Relaxed structures from a DFT study of these cases:
- tetrakis(tert-butoxo)hafnium adsorbed on a full inhibitor layer of acetic acid (bound by AcOH → C2H3O2* + ½ H2; 7.6 per nm²) on bare Ru(0001)
- the reaction Hf(OtBu)4 → C16H35HfO4* + H* (by C-H scission; Hf(OtBu)4 = tetrakis(tert-butoxo)hafnium) at a full inhibitor layer of acetic acid (bound by AcOH → C2H3O2* + ½ H2; 7.6 per nm²) on bare Ru(0001)
- the reaction [C2H3O2]* + Hf(OtBu)4 → OtBu* + [C2H3O2]Hf(OtBu)3* (Hf(OtBu)4 = tetrakis(tert-butoxo)hafnium) at a full inhibitor layer of acetic acid (bound by AcOH → C2H3O2* + ½ H2; 7.6 per nm²) on bare Ru(0001)
- the reaction Hf(OtBu)4 → Hf(OtBu)3* + OtBu* (Hf(OtBu)4 = tetrakis(tert-butoxo)hafnium) at a full inhibitor layer of acetic acid (bound by AcOH → C2H3O2* + ½ H2; 7.6 per nm²) on bare Ru(0001)
- tetrakis(tert-butoxo)hafnium adsorbed on a full inhibitor layer of acetic acid (bound by AcOH → C2H3O2* + ½ H2; 7.6 per nm²), less one molecule per cell, on bare Ru(0001)
- the reaction Hf(OtBu)4 → C16H35HfO4* + H* (by C-H scission; Hf(OtBu)4 = tetrakis(tert-butoxo)hafnium) at a full inhibitor layer of acetic acid (bound by AcOH → C2H3O2* + ½ H2; 7.6 per nm²), less one molecule per cell, on bare Ru(0001)
- the reaction Hf(OtBu)4 → Hf(OtBu)3* + OtBu* (Hf(OtBu)4 = tetrakis(tert-butoxo)hafnium) at a full inhibitor layer of acetic acid (bound by AcOH → C2H3O2* + ½ H2; 7.6 per nm²), less one molecule per cell, on bare Ru(0001)
- the reaction [C2H3O2]* + Hf(OtBu)4 → OtBu* + [C2H3O2]Hf(OtBu)3* (Hf(OtBu)4 = tetrakis(tert-butoxo)hafnium) at a full inhibitor layer of acetic acid (bound by AcOH → C2H3O2* + ½ H2; 7.6 per nm²), less one molecule per cell, on bare Ru(0001)

They can include metastable forms and reference structures, such as a clean host or a free molecule. Learned potentials proposed many of the starting structures, and made any amorphous part.

A slab (C38H69HfO26Ru100), relaxed in r2SCAN+rVV10 with the first 50 atoms held:
234
Lattice="13.485 0 0 -6.7425 11.6784 0 0 0 32.5" pbc="T T F"
Ru 0 1.557 6
Ru 2.697 1.557 6
Ru 5.394 1.557 6
Ru 8.091 1.557 6
Ru 10.788 1.557 6
Ru -1.349 3.893 6
Ru 1.348 3.893 6
Ru 4.045 3.893 6
Ru 6.742 3.893 6
Ru 9.439 3.893 6
Ru -2.697 6.229 6
Ru 0 6.229 6
Ru 2.697 6.229 6
Ru 5.394 6.229 6
Ru 8.091 6.229 6
Ru -4.046 8.564 6
Ru -1.349 8.564 6
Ru 1.348 8.564 6
Ru 4.045 8.564 6
Ru 6.742 8.564 6
Ru -5.394 10.9 6
Ru -2.697 10.9 6
Ru 0 10.9 6
Ru 2.697 10.9 6
Ru 5.394 10.9 6
Ru 1.348 0.779 8.126
Ru 4.045 0.779 8.126
Ru 6.742 0.779 8.126
Ru 9.439 0.779 8.126
Ru 12.136 0.779 8.126
Ru 0 3.114 8.126
Ru 2.697 3.114 8.126
Ru 5.394 3.114 8.126
Ru 8.091 3.114 8.126
Ru 10.788 3.114 8.126
Ru -1.349 5.45 8.126
Ru 1.348 5.45 8.126
Ru 4.045 5.45 8.126
Ru 6.742 5.45 8.126
Ru 9.439 5.45 8.126
Ru -2.697 7.786 8.126
Ru 0 7.786 8.126
Ru 2.697 7.786 8.126
Ru 5.394 7.786 8.126
Ru 8.091 7.786 8.126
Ru -4.046 10.121 8.126
Ru -1.349 10.121 8.126
Ru 1.348 10.121 8.126
Ru 4.045 10.121 8.126
Ru 6.742 10.121 8.126
Ru 5.4 1.55 10.248
Ru 0.006 1.563 10.245
Ru 2.701 1.553 10.25
Ru 8.096 1.553 10.248
Ru 1.349 3.894 10.25
Ru 4.05 3.888 10.239
Ru 6.749 3.888 10.247
Ru -0.009 6.229 10.248
Ru 2.687 6.226 10.234
Ru 5.389 6.23 10.244
Ru 1.35 8.566 10.248
Ru -2.697 10.895 10.247
Ru -0.001 10.895 10.25
Ru 5.392 10.905 10.237
Ru 10.794 1.563 10.256
Ru -1.347 3.895 10.258
Ru 9.442 3.895 10.263
Ru -2.713 6.233 10.259
Ru 8.089 6.235 10.265
Ru -4.045 8.554 10.267
Ru -1.356 8.562 10.255
Ru 4.049 8.562 10.254
Ru 6.761 8.562 10.278
Ru -5.398 10.895 10.262
Ru 2.702 10.9 10.257
Ru 6.782 0.748 12.28
Ru 1.362 0.766 12.292
Ru 4.077 0.783 12.284
Ru 9.494 0.792 12.303
Ru 12.147 0.777 12.277
Ru 0.039 3.113 12.296
Ru 2.688 3.123 12.282
Ru 5.396 3.072 12.274
Ru 8.107 3.11 12.283
Ru 10.821 3.145 12.304
Ru -1.378 5.449 12.287
Ru 4.027 5.449 12.252
Ru 6.664 5.414 12.299
Ru 1.33 5.477 12.281
Ru 9.387 5.453 12.329
Ru -2.692 7.791 12.318
Ru 0.02 7.77 12.283
Ru 2.723 7.796 12.274
Ru 5.428 7.794 12.288
Ru -1.357 10.095 12.291
Ru 1.338 10.135 12.29
Ru 4.05 10.089 12.293
Ru 6.691 10.141 12.285
Ru -4.028 10.176 12.335
Ru 7.997 7.767 12.416
H -5.374 9.312 13.179
H 5.803 7.61 14.235
O 6.986 0.605 14.33
O 12.043 0.74 14.326
O 5.354 2.838 14.323
O 2.524 3.155 14.349
O 8.183 3.212 14.324
O -1.47 5.337 14.348
O 4.044 5.457 14.28
O 1.271 5.67 14.339
O 0.179 7.624 14.342
C 6.935 7.72 14.334
O 2.898 7.904 14.34
O -1.391 9.901 14.346
O 1.486 0.644 14.367
O 9.801 0.85 14.378
O 4.271 0.897 14.357
O 0.28 3.102 14.362
O 11.019 3.333 14.393
O 6.251 5.165 14.41
O 9.085 5.272 14.42
O -2.543 7.973 14.37
O 3.936 9.877 14.375
O 1.285 10.306 14.37
O -3.994 10.481 14.422
H 7.272 6.72 14.559
H 7.01 10.448 14.835
C 10.936 0.828 14.925
C 4.895 1.833 14.916
C 1.405 3.121 14.929
C 8.564 4.24 14.941
C -1.947 4.34 14.947
C 5.105 5.238 14.924
C 0.767 6.669 14.916
C -1.922 8.918 14.93
C 3.39 8.891 14.943
C 0.837 11.345 14.924
C -4.564 11.459 14.974
H 5.532 9.9 15.515
H -4.284 8.786 15.588
C 7.079 8.449 15.675
C 6.599 9.876 15.666
H 8.75 7.194 16.174
C 8.487 8.252 16.198
C 11.019 0.889 16.423
C 5.132 1.752 16.399
C 1.417 3.144 16.431
C 8.391 4.189 16.43
C -1.897 4.393 16.447
C 4.885 5.085 16.397
C 0.867 6.718 16.411
C -1.815 8.893 16.427
C 3.33 8.859 16.443
C 1.02 11.491 16.408
H 4.238 4.221 16.545
C -4.457 11.59 16.465
H 6.029 2.311 16.648
H 7.356 3.932 16.637
O 6.216 7.742 16.612
H 6.832 10.383 16.602
H 3.204 0.44 16.698
H 5.245 0.712 16.696
H 7.694 0.862 16.683
H 11.93 1.412 16.705
H 1.802 6.265 16.729
H -0.779 9.07 16.707
H 1.99 11.103 16.695
H 10.142 1.373 16.847
H 0.554 2.613 16.829
H 2.333 2.705 16.815
H 9.006 3.383 16.832
H 1.376 4.184 16.754
H -0.856 4.372 16.76
H -2.338 5.334 16.78
H 4.348 5.958 16.759
H 0.031 6.173 16.849
H 0.817 7.744 16.761
H 3.497 7.847 16.802
H -2.152 7.938 16.822
H 2.333 9.167 16.75
H -2.422 9.697 16.845
H 4.34 11.549 16.811
H 1.443 0.474 16.852
H 11.07 3.555 16.9
H 8.639 5.13 16.914
H 4.067 9.523 16.886
H -4.417 10.613 16.936
H 0.248 10.93 16.938
H 4.297 2.184 16.951
H 5.808 4.971 16.957
H -4.924 8.618 17.232
H 13.136 0.127 18.409
H 2.546 5.282 18.628
H -3.194 6.817 18.565
Hf 6.308 7.589 18.551
H 9.526 4.471 19.018
H 4.243 10.677 19.035
H 4.696 4.163 19.117
O 7.764 6.469 19.164
O 4.645 6.824 19.179
O 6.513 9.337 19.333
C 0.003 0.027 19.437
H -5.651 11.612 19.421
H 2.06 6.749 19.494
C 2.548 5.778 19.6
C -3.456 7.083 19.591
H -3.714 8.145 19.615
H -0.264 0.934 19.985
C 9.193 4.757 20.016
C 4.707 4.615 20.111
C 3.981 5.958 20.087
C 8.844 6.242 20.053
C 6.121 10.474 20.083
C 4.598 10.569 20.061
H -2.584 6.922 20.229
H 8.318 4.158 20.272
H 1.97 5.168 20.298
H 5.748 4.755 20.411
H 4.16 9.661 20.481
H 4.249 11.427 20.639
H 9.991 4.531 20.726
H 4.23 3.925 20.81
H 3.486 7.564 21.446
C 4.002 6.602 21.47
C 8.41 6.651 21.459
H 8.112 7.702 21.464
H -5.772 10.191 21.514
C 6.627 10.303 21.512
H 7.56 6.046 21.78
H 5.034 6.771 21.788
H 6.184 9.413 21.964
H 6.366 11.168 22.125
H 3.512 5.966 22.21
H 9.221 6.517 22.179

A slab (C38H69HfO26Ru100), relaxed in r2SCAN+rVV10 with the first 50 atoms held:
234
Lattice="13.485 0 0 -6.7425 11.6784 0 0 0 32.5" pbc="T T F"
Ru 0 1.557 6
Ru 2.697 1.557 6
Ru 5.394 1.557 6
Ru 8.091 1.557 6
Ru 10.788 1.557 6
Ru -1.349 3.893 6
Ru 1.348 3.893 6
Ru 4.045 3.893 6
Ru 6.742 3.893 6
Ru 9.439 3.893 6
Ru -2.697 6.229 6
Ru 0 6.229 6
Ru 2.697 6.229 6
Ru 5.394 6.229 6
Ru 8.091 6.229 6
Ru -4.046 8.564 6
Ru -1.349 8.564 6
Ru 1.348 8.564 6
Ru 4.045 8.564 6
Ru 6.742 8.564 6
Ru -5.394 10.9 6
Ru -2.697 10.9 6
Ru 0 10.9 6
Ru 2.697 10.9 6
Ru 5.394 10.9 6
Ru 1.348 0.779 8.126
Ru 4.045 0.779 8.126
Ru 6.742 0.779 8.126
Ru 9.439 0.779 8.126
Ru 12.136 0.779 8.126
Ru 0 3.114 8.126
Ru 2.697 3.114 8.126
Ru 5.394 3.114 8.126
Ru 8.091 3.114 8.126
Ru 10.788 3.114 8.126
Ru -1.349 5.45 8.126
Ru 1.348 5.45 8.126
Ru 4.045 5.45 8.126
Ru 6.742 5.45 8.126
Ru 9.439 5.45 8.126
Ru -2.697 7.786 8.126
Ru 0 7.786 8.126
Ru 2.697 7.786 8.126
Ru 5.394 7.786 8.126
Ru 8.091 7.786 8.126
Ru -4.046 10.121 8.126
Ru -1.349 10.121 8.126
Ru 1.348 10.121 8.126
Ru 4.045 10.121 8.126
Ru 6.742 10.121 8.126
Ru 0.006 1.563 10.246
Ru 5.401 1.55 10.247
Ru 8.096 1.552 10.248
Ru 1.35 3.894 10.249
Ru 4.05 3.89 10.24
Ru 6.748 3.889 10.247
Ru -0.01 6.229 10.249
Ru 2.688 6.225 10.235
Ru 5.39 6.231 10.248
Ru 1.349 8.565 10.249
Ru 6.755 8.565 10.241
Ru 5.392 10.905 10.249
Ru 2.7 1.553 10.252
Ru 10.795 1.563 10.256
Ru -1.348 3.896 10.258
Ru 9.442 3.892 10.256
Ru -2.708 6.229 10.271
Ru 8.089 6.235 10.279
Ru -4.045 8.551 10.266
Ru -1.351 8.565 10.251
Ru 4.048 8.563 10.252
Ru -5.396 10.897 10.254
Ru -2.7 10.892 10.252
Ru -0.004 10.894 10.252
Ru 2.702 10.899 10.259
Ru 6.782 0.748 12.279
Ru 1.36 0.753 12.286
Ru 4.08 0.78 12.281
Ru 9.495 0.79 12.303
Ru 12.149 0.779 12.279
Ru 0.039 3.11 12.295
Ru 2.686 3.122 12.282
Ru 5.393 3.074 12.275
Ru 8.101 3.105 12.281
Ru 10.821 3.143 12.304
Ru -1.364 5.44 12.293
Ru 6.664 5.412 12.303
Ru 1.332 5.477 12.282
Ru 4.032 5.451 12.257
Ru -2.657 7.822 12.345
Ru 0.026 7.772 12.288
Ru 2.727 7.793 12.273
Ru 5.44 7.808 12.277
Ru -4.075 10.144 12.302
Ru -1.363 10.106 12.297
Ru 1.336 10.136 12.293
Ru 4.049 10.089 12.294
Ru 6.73 10.113 12.271
Ru 9.379 5.404 12.357
Ru 7.98 7.853 12.371
H 9.376 7.065 13.138
H 5.751 7.75 14.212
O 6.982 0.612 14.327
O 12.046 0.748 14.324
O 5.337 2.839 14.326
O 2.522 3.15 14.346
O 8.146 3.153 14.326
O 4.061 5.458 14.286
O 1.277 5.663 14.338
O 0.201 7.626 14.35
O 2.901 7.91 14.337
C 6.887 7.87 14.296
O 1.493 0.624 14.357
O 9.804 0.85 14.378
O 4.256 0.891 14.35
O 0.28 3.09 14.36
O 11.02 3.324 14.393
O 6.275 5.212 14.42
O -1.466 5.327 14.351
O -2.462 7.995 14.406
O 3.944 9.881 14.375
O -1.394 9.964 14.365
O 1.285 10.317 14.373
O -4.104 10.388 14.366
O 9.071 5.193 14.452
H 7.217 6.855 14.481
C 10.94 0.839 14.925
C 4.875 1.831 14.914
C 1.405 3.108 14.927
C -1.954 4.333 14.949
C 5.126 5.268 14.933
C 0.774 6.66 14.919
C 3.374 8.907 14.94
H 6.925 10.554 14.927
C -4.587 11.401 14.941
C 0.84 11.36 14.924
C 8.53 4.168 14.958
C -1.888 8.969 14.96
H -4.305 8.728 15.601
H 5.488 9.964 15.648
C 7.028 8.515 15.685
C 6.561 9.948 15.752
H 8.618 7.162 16.161
C 8.429 8.236 16.203
C 11.029 0.924 16.421
C 5.103 1.744 16.398
C 1.413 3.12 16.428
C 8.334 4.113 16.444
C -1.921 4.396 16.449
C 4.91 5.117 16.407
C 0.851 6.683 16.417
C 3.25 8.892 16.434
C -4.41 11.521 16.425
C 1.032 11.522 16.406
C -1.795 8.953 16.46
H 3.325 0.235 16.616
H 7.299 3.845 16.636
H 4.344 4.201 16.566
O 6.147 7.787 16.588
H 5.265 0.707 16.681
H 7.706 0.896 16.666
H 11.913 1.502 16.685
H 5.97 2.34 16.666
H 4.29 5.942 16.749
H 1.801 6.26 16.74
H -0.759 9.125 16.747
H 2.215 9.12 16.684
H 6.825 10.415 16.701
H 2.003 11.136 16.694
H 1.591 0.517 16.84
H 10.132 1.368 16.847
H 0.578 2.54 16.819
H 2.351 2.73 16.812
H 1.314 4.154 16.76
H -0.891 4.281 16.779
H -2.278 5.378 16.762
H 0.032 6.092 16.827
H 0.751 7.697 16.788
H 3.476 7.901 16.816
H 4.414 11.596 16.824
H 4.24 2.122 16.948
H 8.957 3.318 16.855
H 10.967 3.614 16.903
H 8.566 5.061 16.924
H -2.142 8.002 16.858
H 3.903 9.621 16.907
H -2.399 9.764 16.869
H -4.489 10.549 16.9
H 0.263 10.967 16.948
H 5.837 5.094 16.972
H 8.52 8.569 17.247
H 13.153 0.265 18.393
H 9.897 6.15 18.395
Hf 6.093 7.694 18.531
H 2.75 4.985 18.559
O 4.345 7.04 19.046
H 1.727 7.235 19.038
H 4.196 10.982 19.132
H 8.546 4.133 19.178
O 7.453 6.536 19.256
H -3.616 7.641 19.346
O 6.342 9.449 19.28
H -5.601 11.577 19.305
C 0.072 0.104 19.394
C -3.652 6.55 19.408
H 4.164 4.44 19.473
C 3.223 4.992 19.542
H -0.062 1.02 19.974
H -2.785 6.204 19.976
C 3.487 6.428 19.991
C 2.186 7.225 20.028
C 8.53 6.104 20.066
C 6.111 10.605 20.062
C 4.606 10.848 20.135
H 2.566 4.477 20.247
C 8.462 4.583 20.168
H 2.386 8.257 20.323
H 7.506 4.283 20.603
H 4.111 9.99 20.596
H 11.121 0.06 20.725
H 1.478 6.79 20.737
H 9.267 4.196 20.798
H 5.107 5.879 21.307
C 4.171 6.441 21.356
C 8.389 6.741 21.446
H 8.411 7.829 21.357
H -5.726 10.183 21.392
C 6.684 10.365 21.456
H 4.398 7.47 21.65
H 7.44 6.45 21.902
H 6.213 9.492 21.912
H 3.537 5.995 22.125
H 9.201 6.43 22.107
H 6.518 11.229 22.103

A slab (C22H33O22Ru100), relaxed in r2SCAN+rVV10 with the first 50 atoms held:
177
Lattice="13.485 0 0 -6.7425 11.6784 0 0 0 25" pbc="T T F"
Ru 0 1.557 6
Ru 2.697 1.557 6
Ru 5.394 1.557 6
Ru 8.091 1.557 6
Ru 10.788 1.557 6
Ru -1.349 3.893 6
Ru 1.348 3.893 6
Ru 4.045 3.893 6
Ru 6.742 3.893 6
Ru 9.439 3.893 6
Ru -2.697 6.229 6
Ru 0 6.229 6
Ru 2.697 6.229 6
Ru 5.394 6.229 6
Ru 8.091 6.229 6
Ru -4.046 8.564 6
Ru -1.349 8.564 6
Ru 1.348 8.564 6
Ru 4.045 8.564 6
Ru 6.742 8.564 6
Ru -5.394 10.9 6
Ru -2.697 10.9 6
Ru 0 10.9 6
Ru 2.697 10.9 6
Ru 5.394 10.9 6
Ru 1.348 0.779 8.126
Ru 4.045 0.779 8.126
Ru 6.742 0.779 8.126
Ru 9.439 0.779 8.126
Ru 12.136 0.779 8.126
Ru 0 3.114 8.126
Ru 2.697 3.114 8.126
Ru 5.394 3.114 8.126
Ru 8.091 3.114 8.126
Ru 10.788 3.114 8.126
Ru -1.349 5.45 8.126
Ru 1.348 5.45 8.126
Ru 4.045 5.45 8.126
Ru 6.742 5.45 8.126
Ru 9.439 5.45 8.126
Ru -2.697 7.786 8.126
Ru 0 7.786 8.126
Ru 2.697 7.786 8.126
Ru 5.394 7.786 8.126
Ru 8.091 7.786 8.126
Ru -4.046 10.121 8.126
Ru -1.349 10.121 8.126
Ru 1.348 10.121 8.126
Ru 4.045 10.121 8.126
Ru 6.742 10.121 8.126
Ru 0.004 1.562 10.249
Ru -2.704 6.228 10.249
Ru 2.69 6.225 10.25
Ru 5.388 6.225 10.247
Ru -4.045 8.557 10.247
Ru 4.048 8.565 10.243
Ru 6.746 8.562 10.243
Ru -5.394 10.899 10.244
Ru 5.396 10.907 10.241
Ru 2.702 1.553 10.259
Ru 5.399 1.553 10.262
Ru 8.089 1.556 10.26
Ru 10.79 1.561 10.261
Ru -1.349 3.892 10.257
Ru 1.351 3.897 10.256
Ru 4.052 3.89 10.253
Ru 6.747 3.895 10.262
Ru 9.438 3.889 10.268
Ru -0.002 6.23 10.254
Ru 8.087 6.227 10.254
Ru -1.35 8.566 10.259
Ru 1.352 8.567 10.254
Ru -2.698 10.896 10.261
Ru -0.004 10.898 10.263
Ru 2.698 10.902 10.259
Ru 5.429 7.802 12.245
Ru 6.729 10.088 12.249
Ru 1.349 0.738 12.29
Ru 6.772 0.748 12.306
Ru 4.064 0.783 12.306
Ru 9.483 0.79 12.308
Ru 12.14 0.776 12.288
Ru 0.035 3.11 12.294
Ru 2.677 3.121 12.291
Ru 5.393 3.083 12.302
Ru 8.096 3.126 12.307
Ru 10.817 3.141 12.311
Ru -1.371 5.445 12.282
Ru 4.047 5.449 12.284
Ru 1.338 5.482 12.302
Ru 6.689 5.49 12.312
Ru 9.394 5.453 12.307
Ru -2.704 7.79 12.294
Ru 0.024 7.774 12.29
Ru 2.74 7.806 12.289
Ru 8.065 7.796 12.269
Ru -4.097 10.114 12.292
Ru -1.378 10.092 12.311
Ru 1.342 10.133 12.3
Ru 4.075 10.093 12.288
O 12.006 0.742 14.346
O -1.45 5.331 14.334
O 4.148 5.473 14.341
O 0.168 7.641 14.344
O -2.671 7.936 14.349
O 1.319 0.472 14.364
O 6.928 0.55 14.363
O 9.76 0.823 14.374
O 4.178 0.929 14.381
O 5.308 2.874 14.36
O 0.252 3.069 14.359
O 2.489 3.119 14.355
O 8.136 3.327 14.357
O 11.007 3.342 14.403
O 9.13 5.348 14.38
O 1.295 5.703 14.373
O 6.382 5.653 14.411
O 3.004 7.951 14.374
O -1.551 9.885 14.375
O 4.188 9.852 14.369
O -4.412 10.153 14.37
O 1.283 10.272 14.375
C 10.892 0.801 14.933
C 4.764 1.894 14.942
C 1.372 3.041 14.932
C -1.918 4.335 14.943
C 8.564 4.361 14.936
C 0.777 6.706 14.931
C -2.136 8.916 14.935
C 3.638 8.874 14.948
C -4.993 11.118 14.942
C 0.731 11.252 14.945
C 5.243 5.554 14.953
C 10.915 0.824 16.434
C 4.835 1.899 16.443
C 1.391 2.907 16.427
C -1.793 4.384 16.439
C 8.412 4.383 16.43
C 0.874 6.822 16.425
C 3.796 8.802 16.443
C -2.19 8.934 16.436
C -5.222 11.006 16.424
C 0.699 11.269 16.445
C 5.177 5.556 16.455
H 5.874 2.03 16.743
H 2.136 2.167 16.71
H 7.446 3.96 16.691
H -0.745 4.534 16.689
H 1.125 7.85 16.681
H 4.813 9.085 16.717
H -5.2 9.962 16.728
H -6.175 11.468 16.68
H 7.872 0.526 16.804
H 11.882 1.175 16.788
H 10.112 1.456 16.81
H 0.415 2.608 16.799
H 4.259 2.743 16.824
H 5.535 4.596 16.822
H -2.353 5.245 16.809
H 8.511 5.395 16.818
H 4.148 5.692 16.78
H 1.625 6.141 16.819
H 3.562 7.809 16.812
H -2.86 8.159 16.802
H -1.185 8.767 16.825
H -2.523 9.915 16.773
H -0.34 11.225 16.771
H 4.012 11.489 16.803
H 4.444 0.971 16.855
H 11.334 3.473 16.907
H 9.179 3.747 16.872
H 1.679 3.863 16.87
H 5.823 6.333 16.866
H -0.097 6.594 16.867
H 3.115 9.518 16.906
H 1.241 10.422 16.858
H -4.43 11.539 16.954
